Relaxed crystal structures

IrPd6Ge (Fm-3m), relaxed in r2SCAN:
{"group": "Fm-3m", "cell": {"a": 7.781}, "sites": [["Ge", "4a", 0, 0, 0], ["Ir", "4b", 0.5, 0.5, 0.5], ["Pd", "24d", 0, 0.25, 0.25]]}

Rh4Pd5Ge (P4/m), relaxed in r2SCAN:
{"group": "P4/m", "cell": {"a": 6.097, "c": 3.858}, "sites": [["Ge", "1a", 0, 0, 0], ["Pd", "1d", 0.5, 0.5, 0.5], ["Pd", "4j", 0.3895, 0.1964, 0], ["Rh", "4k", 0.0947, 0.2934, 0.5]]}

IrPd4ZnGe (P4/mmm), relaxed in r2SCAN:
{"group": "P4/mmm", "cell": {"a": 3.912, "c": 7.002}, "sites": [["Ir", "1a", 0, 0, 0], ["Zn", "1c", 0.5, 0.5, 0], ["Pd", "4i", 0, 0.5, 0.2764], ["Ge", "1b", 0, 0, 0.5]]}

Pd7AuGe (Imm2), relaxed in r2SCAN:
{"group": "Imm2", "cell": {"a": 3.947, "b": 8.258, "c": 8.371}, "sites": [["Ge", "2a", 0, 0, 0], ["Au", "2a", 0, 0, 0.355], ["Pd", "2a", 0, 0, 0.6881], ["Pd", "4d", 0, 0.3269, 0.0204], ["Pd", "4d", 0, 0.3363, 0.3538], ["Pd", "4d", 0, 0.3374, 0.6812]]}

Pd7AuGe (Imm2), relaxed in PBEsol:
{"group": "Imm2", "cell": {"a": 3.904, "b": 8.208, "c": 8.293}, "sites": [["Ge", "2a", 0, 0, 0], ["Au", "2a", 0, 0, 0.3493], ["Pd", "2a", 0, 0, 0.6833], ["Pd", "4d", 0, 0.3282, 0.0154], ["Pd", "4d", 0, 0.3361, 0.3485], ["Pd", "4d", 0, 0.3366, 0.6766]]}
